Relaxed structures from a DFT study of interstitial Sn inside the layer in free-standing monolayer 1T-SnS2

They can include metastable forms and reference structures, such as a clean host or a free molecule. Learned potentials proposed many of the starting structures, and made any amorphous part.

A slab (S72Sn37, charge +2), relaxed in r2SCAN+rVV10:
109
Lattice="21.931 0 0 -10.9655 18.9928 0 0 0 19" pbc="T T F"
S 2.067 1.194 7.773
S 19.867 1.194 7.773
S 10.968 16.609 7.774
S 5.509 1.056 8.019
S 9.146 1.058 8.025
S 12.788 1.059 8.026
S 16.426 1.056 8.021
S 3.668 4.243 8.02
S 7.326 4.23 8.009
S 10.967 4.224 8.02
S 14.607 4.23 8.01
S 18.266 4.243 8.02
S -1.818 7.381 8.044
S 1.822 7.381 8.044
S 5.49 7.392 8.026
S 9.141 7.387 8.021
S 12.793 7.387 8.02
S 16.445 7.392 8.026
S 7.311 10.546 8.027
S 10.967 10.536 8.01
S 14.624 10.546 8.026
S -3.654 10.552 8.036
S 0.002 10.551 8.042
S 3.658 10.552 8.037
S -5.482 13.728 8.043
S -1.827 13.719 8.042
S 1.831 13.719 8.042
S 5.486 13.728 8.045
S 9.127 13.697 8.021
S 12.807 13.698 8.021
S -3.662 16.88 8.043
S 0.002 16.884 8.036
S 3.666 16.879 8.045
S 0.003 4.184 8.076
S -7.342 16.903 8.076
S 7.345 16.902 8.077
Sn 0.002 0.001 8.159
Sn 3.75 0.001 9.5
Sn 7.354 0.001 9.5
Sn 10.967 0.001 9.5
Sn 14.581 0.001 9.501
Sn 18.185 0 9.5
Sn -1.871 3.247 9.5
Sn 1.875 3.247 9.501
Sn 5.528 3.192 9.467
Sn 9.152 3.173 9.492
Sn 12.782 3.173 9.492
Sn 16.406 3.192 9.468
Sn 7.324 6.34 9.493
Sn 10.967 6.332 9.492
Sn 14.61 6.34 9.492
Sn -3.674 6.368 9.5
Sn 0.002 6.383 9.533
Sn 3.678 6.369 9.501
Sn -5.481 9.498 9.5
Sn -1.826 9.512 9.508
Sn 1.83 9.512 9.509
Sn 5.484 9.497 9.501
Sn 9.139 9.483 9.493
Sn 12.796 9.484 9.493
Sn -7.288 12.627 9.5
Sn 7.291 12.626 9.502
Sn 10.967 12.613 9.468
Sn -3.641 12.655 9.508
Sn 0.002 12.663 9.51
Sn 3.645 12.655 9.509
Sn -9.09 15.75 9.501
Sn 9.093 15.747 9.501
Sn -5.437 15.803 9.532
Sn -1.813 15.822 9.508
Sn 1.817 15.822 9.509
Sn 5.441 15.803 9.533
Sn 0.002 0.002 10.839
S 3.624 2.092 10.923
S 18.312 2.092 10.924
S 10.967 14.812 10.924
S 7.303 2.115 10.956
S 10.967 2.111 10.964
S 14.632 2.115 10.957
S -1.838 5.298 10.98
S 1.841 5.298 10.981
S 5.483 5.267 10.957
S 9.138 5.276 10.959
S 12.796 5.276 10.959
S 16.451 5.267 10.957
S -3.655 8.449 10.975
S 3.658 8.449 10.975
S 7.312 8.443 10.965
S 10.967 8.444 10.959
S 14.623 8.442 10.965
S 0.002 8.46 10.991
S -5.476 11.603 10.975
S -1.824 11.609 10.98
S 1.828 11.609 10.981
S 5.479 11.603 10.976
S 9.148 11.614 10.957
S 12.787 11.614 10.957
S -7.297 14.753 10.98
S -3.638 14.764 10.991
S 0.002 14.772 10.981
S 3.642 14.765 10.992
S 7.3 14.752 10.982
S -5.457 17.939 10.98
S -1.819 17.936 10.975
S 1.823 17.937 10.975
S 5.46 17.939 10.981
S 0.001 2.386 11.227
S -8.899 17.802 11.226
S 8.902 17.802 11.226

A slab (S72Sn37), relaxed in r2SCAN+rVV10:
109
Lattice="21.931 0 0 -10.9655 18.9928 0 0 0 19" pbc="T T F"
S 16.201 1.142 7.706
S 7.277 16.619 7.728
S 20.331 1.182 7.801
S 1.849 1.022 8.031
S 9.128 1.043 8.019
S 5.485 1.051 8.028
S 12.753 1.062 8
S 3.672 4.229 8.012
S 7.298 4.223 8.017
S 10.959 4.237 8.005
S -0.017 4.252 8.035
S 14.583 4.273 8.011
S 1.826 7.388 8.031
S 5.48 7.373 8.019
S 9.135 7.383 8.018
S 12.792 7.387 8.025
S 16.455 7.391 8.045
S 3.642 10.548 8.024
S 7.322 10.535 8.009
S 10.966 10.549 8.027
S -3.66 10.564 8.046
S 0.008 10.559 8.041
S 14.637 10.56 8.037
S -5.474 13.705 8.047
S -1.826 13.716 8.047
S 1.828 13.709 8.041
S 5.471 13.677 8.008
S 9.165 13.661 8.016
S 12.801 13.718 8.047
S -3.644 16.882 8.039
S -0.006 16.883 8.037
S 3.69 16.897 8.048
S 18.326 4.229 8.069
S -1.835 7.379 8.054
S -7.319 16.876 8.053
S 10.991 16.913 8.072
Sn 7.291 18.983 8.162
Sn 7.311 -0.001 9.499
Sn 10.935 0.003 9.49
Sn 14.541 0.011 9.467
Sn -1.798 3.241 9.535
Sn 1.85 3.177 9.476
Sn 5.487 3.166 9.491
Sn 9.129 3.171 9.487
Sn 12.762 3.19 9.464
Sn 16.403 3.243 9.5
Sn 3.659 6.331 9.493
Sn 7.309 6.328 9.487
Sn 10.956 6.337 9.492
Sn -3.661 6.37 9.538
Sn 0.013 6.359 9.511
Sn 14.602 6.363 9.501
Sn -5.483 9.507 9.511
Sn -1.827 9.507 9.515
Sn 1.828 9.495 9.503
Sn 5.483 9.483 9.491
Sn 9.14 9.482 9.494
Sn 12.794 9.495 9.502
Sn 3.644 12.632 9.496
Sn 7.317 12.619 9.469
Sn 10.986 12.626 9.503
Sn -7.299 12.653 9.513
Sn -3.652 12.662 9.517
Sn -0.003 12.659 9.511
Sn 9.185 15.747 9.504
Sn -9.104 15.8 9.538
Sn -5.471 15.82 9.514
Sn -1.83 15.824 9.509
Sn 1.806 15.813 9.527
Sn 5.453 15.751 9.476
Sn -10.884 18.98 9.528
Sn -7.278 18.988 9.508
Sn 18.294 0.013 10.841
S 10.975 2.113 10.947
S 14.589 2.071 10.932
S 7.271 14.766 10.935
S -0.03 2.088 10.955
S 3.662 2.107 10.962
S 7.3 2.108 10.961
S -1.813 5.315 11.002
S 1.83 5.281 10.965
S 5.483 5.273 10.956
S 9.13 5.286 10.956
S 12.786 5.272 10.957
S 16.422 5.334 10.99
S 0.016 8.443 10.983
S 3.649 8.431 10.965
S 7.316 8.427 10.958
S 10.95 8.431 10.968
S 14.621 8.442 10.978
S -3.666 8.456 10.996
S -5.478 11.608 10.986
S -1.823 11.618 10.986
S 1.83 11.602 10.975
S 5.492 11.611 10.953
S 9.134 11.6 10.96
S 12.796 11.605 10.979
S 3.673 14.737 10.973
S 11.001 14.72 10.992
S -7.302 14.754 10.997
S -3.641 14.768 10.985
S -0.016 14.762 10.99
S -9.098 17.929 10.998
S -5.472 17.947 10.98
S -1.828 17.94 10.971
S 1.809 17.968 10.967
S 5.258 17.805 11.202
S 18.323 2.369 11.294
S 9.383 17.837 11.278

A slab (S72Sn37, net moment 2 μB), relaxed in r2SCAN+rVV10:
109
Lattice="21.931 0 0 -10.9655 18.9928 0 0 0 19" pbc="T T F"
S 16.226 1.189 7.748
S 7.315 16.626 7.742
S 20.333 1.188 7.753
S 1.868 1.049 8.021
S 5.486 1.052 8.027
S 9.135 1.052 8.023
S 12.755 1.051 8.014
S 3.669 4.228 8.013
S 7.311 4.224 8.02
S 10.954 4.229 8.01
S 0.015 4.258 8.023
S 14.609 4.26 8.021
S 1.826 7.388 8.026
S 5.487 7.381 8.017
S 9.136 7.382 8.018
S 12.798 7.391 8.029
S 3.65 10.548 8.017
S 7.313 10.535 8.002
S 10.974 10.55 8.024
S -3.655 10.557 8.046
S -0.005 10.551 8.033
S 14.626 10.552 8.04
S -5.476 13.712 8.044
S -1.835 13.712 8.038
S 1.827 13.719 8.034
S 5.46 13.686 8.006
S 9.167 13.687 8.011
S 12.796 13.72 8.045
S -7.312 16.881 8.046
S -3.656 16.879 8.034
S 0.002 16.882 8.037
S 18.279 4.208 8.07
S -1.83 7.383 8.05
S 16.453 7.384 8.052
S 3.667 16.891 8.053
S 10.957 16.892 8.063
Sn 18.279 0.002 8.162
Sn 0.087 0 9.504
Sn 3.692 0 9.504
Sn 7.312 0 9.5
Sn 10.933 0 9.496
Sn 14.538 0 9.497
Sn -1.783 3.24 9.508
Sn 1.861 3.184 9.475
Sn 5.493 3.17 9.495
Sn 9.131 3.17 9.492
Sn 12.763 3.183 9.471
Sn 16.407 3.239 9.506
Sn 3.665 6.336 9.493
Sn 7.312 6.331 9.488
Sn 10.958 6.336 9.494
Sn -3.654 6.368 9.541
Sn 0.019 6.361 9.507
Sn 14.604 6.361 9.508
Sn -5.482 9.506 9.516
Sn -1.826 9.506 9.512
Sn 1.829 9.497 9.497
Sn 5.484 9.487 9.485
Sn 9.139 9.487 9.488
Sn 12.794 9.496 9.504
Sn 3.639 12.632 9.489
Sn 7.311 12.626 9.461
Sn 10.984 12.632 9.499
Sn -7.301 12.656 9.512
Sn -3.654 12.662 9.512
Sn -0.007 12.657 9.502
Sn -9.105 15.809 9.534
Sn -5.473 15.822 9.51
Sn -1.835 15.822 9.503
Sn 1.798 15.809 9.522
Sn 5.442 15.754 9.491
Sn 9.182 15.753 9.498
Sn 18.277 -0.001 10.84
S -0.01 2.103 10.944
S 14.632 2.102 10.941
S 5.486 11.609 10.948
S 7.31 14.784 10.933
S 3.655 2.111 10.961
S 7.312 2.114 10.966
S 10.968 2.11 10.957
S -1.8 5.306 10.993
S 1.831 5.274 10.962
S 5.491 5.281 10.959
S 9.131 5.28 10.959
S 12.792 5.272 10.961
S 16.423 5.306 10.993
S 0.008 8.445 10.978
S 3.661 8.441 10.963
S 7.311 8.435 10.955
S 10.961 8.44 10.966
S 14.616 8.443 10.982
S -3.653 8.459 10.999
S -5.477 11.611 10.985
S -1.828 11.611 10.981
S 1.832 11.604 10.969
S 9.134 11.609 10.952
S 12.791 11.603 10.978
S 3.642 14.734 10.974
S 10.979 14.734 10.984
S -7.295 14.764 10.994
S -3.652 14.768 10.98
S -0.011 14.765 10.984
S -9.097 17.944 10.988
S -5.477 17.941 10.977
S -1.828 17.94 10.972
S 1.789 17.942 10.979
S 18.279 2.369 11.258
S 5.259 17.806 11.25
S 9.365 17.807 11.253

A slab (S72Sn37), relaxed in r2SCAN+rVV10:
109
Lattice="21.931 0 0 -10.9655 18.9928 0 0 0 19" pbc="T T F"
S 10.591 16.644 7.381
S 2.068 1.149 7.824
S 19.906 1.167 7.853
S 9.078 13.629 7.92
S 0 4.194 8.049
S 3.658 4.239 7.994
S 7.342 4.229 8.015
S 10.974 4.218 8.038
S 14.615 4.226 8.032
S 18.263 4.235 8.03
S -1.829 7.383 8.032
S 1.808 7.381 8.014
S 5.478 7.379 7.992
S 9.142 7.376 7.999
S 12.798 7.387 8.022
S 16.445 7.39 8.031
S 3.631 10.545 8.01
S 7.274 10.524 7.976
S 10.967 10.533 7.99
S -3.653 10.559 8.039
S -0.014 10.555 8.036
S 14.626 10.559 8.034
S 5.437 13.709 8.008
S 12.798 13.67 8.009
S 7.239 16.908 8.048
S 5.515 1.054 8.103
S 9.158 1.055 8.071
S 12.795 1.052 8.064
S 16.429 1.052 8.053
S -5.472 13.74 8.055
S -1.827 13.72 8.065
S 1.806 13.722 8.05
S -3.623 16.884 8.107
S 0.009 16.887 8.078
S 3.631 16.882 8.067
S -7.123 17.036 8.078
Sn 10.994 18.845 8.152
Sn 9.098 15.724 9.346
Sn 7.281 12.625 9.442
Sn 10.956 12.648 9.437
Sn 10.975 0.002 9.545
Sn -1.853 3.206 9.493
Sn 1.868 3.204 9.47
Sn 5.527 3.189 9.48
Sn 9.154 3.174 9.518
Sn 12.792 3.174 9.517
Sn 16.423 3.18 9.492
Sn 3.665 6.346 9.463
Sn 7.319 6.34 9.47
Sn 10.97 6.341 9.488
Sn 14.613 6.346 9.498
Sn -3.671 6.356 9.497
Sn -0.003 6.358 9.502
Sn -5.494 9.513 9.501
Sn -1.839 9.509 9.502
Sn 1.818 9.5 9.485
Sn 5.474 9.488 9.461
Sn 9.13 9.489 9.453
Sn 12.788 9.509 9.487
Sn -3.667 12.671 9.518
Sn -0.014 12.661 9.518
Sn 3.636 12.651 9.487
Sn 14.606 12.683 9.502
Sn -9.152 15.849 9.499
Sn 1.813 15.822 9.536
Sn 5.438 15.799 9.523
Sn 3.634 18.99 9.537
Sn 7.253 18.975 9.525
Sn 7.355 0.006 9.564
Sn -5.469 15.827 9.568
Sn -1.821 15.828 9.554
Sn -7.203 18.974 9.656
Sn -10.854 18.894 10.845
S 18.299 2.097 10.943
S 1.835 5.288 10.943
S 5.49 5.294 10.936
S 3.652 8.435 10.938
S 7.298 8.434 10.928
S 10.96 8.44 10.942
S 5.47 11.588 10.935
S 9.117 11.579 10.9
S 7.293 14.743 10.901
S 10.737 14.687 10.925
S 7.337 2.144 10.996
S 10.981 2.126 10.994
S 14.634 2.123 10.984
S 3.664 2.184 10.952
S -1.837 5.29 10.962
S 9.142 5.295 10.956
S 12.796 5.287 10.966
S 16.451 5.272 10.964
S -3.659 8.441 10.968
S -0.006 8.444 10.967
S 14.611 8.44 10.964
S -5.495 11.603 10.971
S -1.834 11.599 10.982
S 1.823 11.595 10.966
S 12.765 11.608 10.95
S -7.277 14.744 10.994
S 3.63 14.748 10.99
S -3.643 14.76 11.016
S 0.004 14.762 11.007
S 1.834 17.937 11.013
S 5.464 17.945 11.005
S -1.789 17.954 11.03
S -0.001 2.338 11.138
S -5.38 17.944 11.084
S 8.934 17.776 11.173
S -8.749 18.143 11.619

A slab (S72Sn37), relaxed in r2SCAN+rVV10:
109
Lattice="21.931 0 0 -10.9655 18.9928 0 0 0 19" pbc="T T F"
S 10.59 16.644 7.373
S 2.073 1.148 7.831
S 19.912 1.168 7.856
S 9.078 13.627 7.911
S 3.66 4.239 8
S 7.344 4.231 8.019
S 10.976 4.22 8.041
S 14.618 4.228 8.034
S 18.267 4.236 8.034
S -1.827 7.382 8.033
S 1.81 7.38 8.015
S 5.48 7.378 7.993
S 9.144 7.376 8.001
S 12.801 7.388 8.024
S 16.447 7.39 8.033
S 3.633 10.544 8.005
S 7.276 10.522 7.972
S 10.969 10.533 7.987
S -3.653 10.559 8.036
S -0.013 10.554 8.031
S 14.627 10.56 8.032
S 1.806 13.723 8.041
S 5.438 13.708 7.999
S 12.799 13.678 8.007
S 7.239 16.91 8.04
S 5.517 1.057 8.108
S 9.159 1.059 8.071
S 12.798 1.056 8.063
S 16.432 1.056 8.051
S 0.003 4.194 8.054
S -5.472 13.744 8.052
S -1.827 13.722 8.058
S -3.622 16.888 8.104
S 0.01 16.891 8.072
S 3.633 16.884 8.059
S -7.123 17.04 8.082
Sn 11 18.841 8.151
Sn 9.098 15.724 9.334
Sn 7.281 12.625 9.434
Sn 10.957 12.65 9.431
Sn 10.978 0.003 9.542
Sn -1.849 3.205 9.499
Sn 1.871 3.205 9.477
Sn 5.53 3.19 9.484
Sn 9.157 3.176 9.522
Sn 12.795 3.176 9.518
Sn 16.426 3.181 9.495
Sn 3.667 6.346 9.466
Sn 7.322 6.341 9.472
Sn 10.973 6.343 9.491
Sn 14.615 6.347 9.501
Sn -3.669 6.357 9.5
Sn -0.001 6.359 9.505
Sn -5.493 9.515 9.5
Sn -1.838 9.51 9.499
Sn 1.819 9.501 9.482
Sn 5.475 9.488 9.458
Sn 9.132 9.491 9.451
Sn 12.79 9.512 9.487
Sn -7.324 12.687 9.499
Sn -3.666 12.673 9.513
Sn -0.013 12.663 9.509
Sn 3.637 12.651 9.478
Sn -1.819 15.83 9.548
Sn 1.814 15.823 9.527
Sn 5.439 15.8 9.514
Sn -9.152 15.855 9.499
Sn 3.637 18.991 9.533
Sn 7.256 18.976 9.522
Sn 7.357 0.008 9.564
Sn -5.466 15.83 9.566
Sn -7.2 18.976 9.664
Sn -10.849 18.888 10.845
S 18.3 2.095 10.946
S 1.837 5.291 10.948
S 5.494 5.297 10.94
S 3.654 8.438 10.937
S 7.3 8.437 10.928
S 10.962 8.444 10.942
S 5.47 11.591 10.928
S 9.118 11.582 10.895
S 12.765 11.612 10.947
S 7.293 14.743 10.891
S 10.736 14.69 10.915
S 7.341 2.146 11
S 10.985 2.126 10.995
S 14.636 2.123 10.984
S 3.668 2.187 10.958
S -1.834 5.292 10.965
S 9.145 5.298 10.959
S 12.799 5.289 10.969
S 16.453 5.274 10.967
S -3.656 8.445 10.967
S -0.004 8.448 10.966
S 14.614 8.444 10.965
S -5.492 11.607 10.967
S -1.831 11.602 10.977
S 1.824 11.598 10.959
S -7.278 14.749 10.991
S 3.631 14.749 10.98
S -3.64 14.761 11.012
S 0.006 14.763 10.999
S 1.838 17.937 11.006
S 5.466 17.943 10.999
S -1.784 17.954 11.027
S 0 2.333 11.142
S -5.374 17.945 11.087
S 8.937 17.77 11.165
S -8.743 18.145 11.627

A slab (S72Sn37, charge +2), relaxed in HSE06:
109
Lattice="21.9573 0 0 -10.9787 19.0156 0 0 0 19" pbc="T T F"
S 2.061 1.191 7.784
S 19.896 1.191 7.786
S 10.979 16.637 7.786
S 5.512 1.055 8.035
S 9.155 1.057 8.041
S 12.803 1.058 8.04
S 16.447 1.054 8.034
S 3.67 4.246 8.035
S 7.335 4.235 8.022
S 10.979 4.227 8.033
S 14.624 4.234 8.021
S 18.289 4.246 8.033
S 5.494 7.4 8.041
S 9.15 7.395 8.033
S 12.808 7.395 8.032
S 16.465 7.4 8.039
S 10.979 10.547 8.021
S 7.317 10.559 8.04
S 14.641 10.559 8.04
S 9.137 13.715 8.034
S 12.822 13.716 8.034
S 0.002 4.186 8.094
S -1.819 7.389 8.061
S 1.821 7.389 8.062
S -3.658 10.565 8.052
S 0.001 10.564 8.059
S 3.66 10.565 8.053
S -5.489 13.746 8.062
S -1.83 13.735 8.06
S 1.831 13.734 8.06
S 5.491 13.746 8.062
S -7.355 16.925 8.095
S -3.67 16.898 8.063
S 0 16.902 8.053
S 3.67 16.897 8.062
S 7.355 16.922 8.095
Sn 0.002 0.001 8.163
Sn 3.751 0 9.502
Sn 7.361 0 9.501
Sn 10.98 0 9.5
Sn 14.598 0 9.5
Sn 18.208 0 9.5
Sn -1.874 3.248 9.498
Sn 1.876 3.25 9.501
Sn 5.534 3.195 9.462
Sn 9.162 3.176 9.49
Sn 12.797 3.176 9.49
Sn 16.425 3.194 9.462
Sn 7.332 6.347 9.49
Sn 10.98 6.339 9.487
Sn 14.627 6.346 9.489
Sn -3.679 6.374 9.498
Sn 0.001 6.39 9.537
Sn 3.681 6.375 9.501
Sn -5.489 9.508 9.499
Sn -1.83 9.522 9.509
Sn 1.831 9.522 9.51
Sn 5.49 9.508 9.5
Sn 9.149 9.494 9.489
Sn 12.81 9.494 9.489
Sn -7.298 12.642 9.499
Sn 7.299 12.642 9.5
Sn 10.98 12.626 9.461
Sn -3.647 12.67 9.51
Sn 0.001 12.677 9.512
Sn 3.648 12.67 9.51
Sn -9.104 15.769 9.499
Sn -5.445 15.822 9.538
Sn -1.817 15.84 9.511
Sn 1.818 15.84 9.51
Sn 5.445 15.821 9.538
Sn 9.102 15.766 9.501
Sn -0.002 0.001 10.835
S 3.624 2.093 10.905
S 7.309 2.119 10.938
S 10.979 2.114 10.947
S 14.65 2.119 10.938
S 18.334 2.093 10.904
S 5.49 5.271 10.938
S 9.149 5.282 10.94
S 12.81 5.282 10.94
S 16.47 5.271 10.937
S 7.321 8.452 10.947
S 10.98 8.453 10.939
S 14.638 8.451 10.946
S 9.16 11.627 10.937
S 12.799 11.627 10.937
S 10.979 14.831 10.904
S -1.842 5.301 10.964
S 1.843 5.302 10.966
S -3.661 8.457 10.958
S 0.001 8.47 10.978
S 3.663 8.458 10.959
S -5.485 11.616 10.958
S -1.828 11.621 10.967
S 1.829 11.621 10.967
S 5.486 11.616 10.959
S -7.31 14.771 10.965
S -3.644 14.781 10.979
S 0.001 14.789 10.967
S 3.644 14.781 10.979
S 7.309 14.769 10.967
S -5.466 17.961 10.967
S -1.823 17.959 10.96
S 1.825 17.959 10.959
S 5.468 17.961 10.965
S 0 2.381 11.215
S -8.918 17.827 11.214
S 8.917 17.825 11.216

A slab (S72Sn37, charge +1, net moment 1 μB), relaxed in HSE06:
109
Lattice="21.9573 0 0 -10.9787 19.0156 0 0 0 19" pbc="T T F"
S 19.826 1.018 7.565
S 2.048 1.196 7.82
S 10.989 16.644 7.833
S 5.512 1.057 8.027
S 9.147 1.06 8.022
S 12.786 1.054 8.004
S 16.407 1.06 7.963
S 7.33 4.242 8.041
S 10.971 4.234 8.027
S 14.618 4.243 8.009
S 18.258 4.278 8.016
S 12.805 7.4 8.043
S 16.463 7.411 8.045
S 10.977 10.549 8.048
S 12.819 13.71 8.047
S -3.669 16.893 8.043
S -0.006 16.896 8.028
S 3.657 16.882 8.026
S 0.116 4.248 8.106
S 3.659 4.243 8.105
S -1.811 7.399 8.069
S 1.836 7.403 8.105
S 5.492 7.401 8.084
S 9.145 7.399 8.059
S -3.656 10.568 8.054
S 0.006 10.564 8.071
S 3.666 10.563 8.082
S 7.318 10.558 8.075
S 14.637 10.562 8.05
S -5.491 13.739 8.056
S -1.829 13.728 8.051
S 1.832 13.722 8.056
S 5.49 13.726 8.072
S 9.14 13.712 8.062
S -7.344 16.912 8.081
S 7.343 16.868 8.07
Sn 21.908 0.033 8.161
Sn 14.603 -0.001 9.45
Sn 18.215 0.017 9.389
Sn 16.437 3.185 9.439
Sn 3.734 0.005 9.481
Sn 7.351 0 9.48
Sn 10.977 0 9.47
Sn -1.875 3.248 9.498
Sn 5.526 3.192 9.488
Sn 9.16 3.174 9.485
Sn 12.798 3.173 9.466
Sn 7.33 6.345 9.523
Sn 10.982 6.338 9.497
Sn 14.634 6.341 9.491
Sn -3.674 6.364 9.5
Sn -5.488 9.507 9.503
Sn -1.828 9.514 9.514
Sn 1.833 9.519 9.539
Sn 5.491 9.509 9.538
Sn 9.15 9.496 9.52
Sn 12.812 9.494 9.506
Sn -7.301 12.647 9.505
Sn 10.979 12.635 9.489
Sn -3.648 12.668 9.504
Sn 0 12.675 9.511
Sn 3.651 12.671 9.523
Sn 7.304 12.65 9.527
Sn -9.111 15.781 9.502
Sn -5.452 15.825 9.52
Sn -1.819 15.84 9.49
Sn 1.82 15.841 9.485
Sn 5.452 15.826 9.518
Sn 9.11 15.785 9.523
Sn 1.857 3.249 9.614
Sn 0.003 6.373 9.561
Sn 3.679 6.369 9.554
Sn -0.003 0.062 10.839
S 18.221 2.026 10.893
S 3.678 2.075 10.934
S 7.326 2.109 10.936
S 10.979 2.108 10.925
S 14.63 2.112 10.898
S 12.807 5.276 10.935
S 16.458 5.268 10.932
S 0 14.796 10.95
S 10.984 14.819 10.925
S -5.467 17.957 10.945
S -1.823 17.959 10.934
S 1.826 17.961 10.923
S 5.475 17.97 10.9
S -1.854 5.341 10.982
S 1.856 5.337 11.039
S 5.509 5.274 10.979
S 9.159 5.274 10.952
S 10.984 8.448 10.959
S 14.636 8.449 10.954
S -3.669 8.462 10.959
S -0.004 8.476 10.994
S 3.673 8.469 11.001
S 7.328 8.453 10.98
S -5.485 11.62 10.959
S -1.831 11.626 10.965
S 1.827 11.632 10.98
S 5.488 11.625 10.986
S 9.162 11.625 10.967
S 12.805 11.625 10.954
S -7.305 14.772 10.961
S -3.644 14.785 10.962
S 3.642 14.79 10.966
S 7.309 14.772 10.979
S -8.931 17.823 11.171
S 8.921 17.842 11.182
S 0.182 2.356 11.435

A slab (S72Sn37), relaxed in HSE06:
109
Lattice="21.9573 0 0 -10.9787 19.0156 0 0 0 19" pbc="T T F"
S 10.554 16.682 7.35
S 2.065 1.134 7.833
S 19.937 1.166 7.884
S 9.081 13.639 7.908
S 3.669 4.237 7.987
S 7.359 4.23 8.02
S -1.834 7.388 8.036
S 1.807 7.389 8.003
S 5.486 7.384 7.978
S 9.16 7.382 7.998
S 12.819 7.393 8.036
S 16.466 7.397 8.047
S 7.283 10.533 7.964
S 10.981 10.54 7.992
S -3.659 10.571 8.047
S -0.016 10.568 8.033
S 3.631 10.558 7.998
S 14.647 10.569 8.046
S 5.437 13.732 8.009
S 12.815 13.687 8.022
S 5.531 1.059 8.126
S 9.178 1.057 8.098
S 12.818 1.055 8.099
S 16.454 1.051 8.089
S -0.007 4.191 8.052
S 10.996 4.219 8.059
S 14.636 4.227 8.059
S 18.286 4.234 8.052
S -1.828 13.745 8.079
S 1.806 13.745 8.057
S -5.473 13.761 8.071
S -3.608 16.91 8.134
S 0.014 16.912 8.105
S 3.639 16.908 8.093
S 7.238 16.933 8.074
S -7.096 17.075 8.102
Sn 11.006 18.855 8.155
Sn 9.111 15.735 9.319
Sn 1.872 3.202 9.446
Sn 7.33 6.347 9.449
Sn 3.669 6.35 9.432
Sn 5.479 9.496 9.428
Sn 9.139 9.498 9.43
Sn 7.286 12.637 9.418
Sn 10.964 12.661 9.422
Sn -1.851 3.207 9.497
Sn 5.541 3.195 9.467
Sn 9.171 3.18 9.523
Sn 12.812 3.179 9.531
Sn 16.447 3.182 9.507
Sn 10.987 6.349 9.484
Sn -3.673 6.362 9.495
Sn 0 6.364 9.485
Sn 14.633 6.353 9.503
Sn -5.499 9.525 9.497
Sn -1.84 9.52 9.488
Sn 1.82 9.51 9.458
Sn 12.805 9.522 9.481
Sn -7.334 12.704 9.499
Sn -3.67 12.688 9.514
Sn -0.013 12.676 9.506
Sn 3.639 12.663 9.467
Sn 1.817 15.842 9.541
Sn 5.442 15.815 9.526
Sn -9.17 15.884 9.501
Sn 7.27 18.996 9.548
Sn 7.37 0.009 9.576
Sn 10.994 0.004 9.562
Sn -5.468 15.851 9.577
Sn -1.816 15.851 9.563
Sn 3.645 19.013 9.559
Sn -7.203 18.994 9.679
Sn -10.852 18.915 10.843
S 18.331 2.102 10.942
S 3.675 2.2 10.921
S -1.83 5.298 10.94
S 1.842 5.293 10.903
S 5.496 5.304 10.898
S 9.152 5.309 10.933
S 3.656 8.443 10.891
S 7.304 8.444 10.886
S -3.659 8.454 10.945
S 0.001 8.455 10.931
S 10.968 8.454 10.914
S 14.633 8.453 10.946
S -5.497 11.614 10.949
S 1.827 11.603 10.931
S 5.474 11.595 10.893
S 9.116 11.579 10.861
S 12.777 11.619 10.927
S 10.717 14.682 10.897
S 7.295 14.755 10.868
S 10.999 2.135 10.992
S 14.654 2.13 10.987
S 7.348 2.159 10.983
S 12.814 5.298 10.957
S 16.476 5.283 10.955
S -1.832 11.61 10.956
S -7.28 14.761 10.978
S -3.638 14.776 11.004
S 0.007 14.775 10.993
S 3.635 14.758 10.971
S -1.783 17.976 11.028
S 1.842 17.957 11.013
S 5.475 17.957 11.006
S 0.001 2.336 11.112
S -5.372 17.972 11.089
S 8.965 17.794 11.162
S -8.744 18.22 11.65
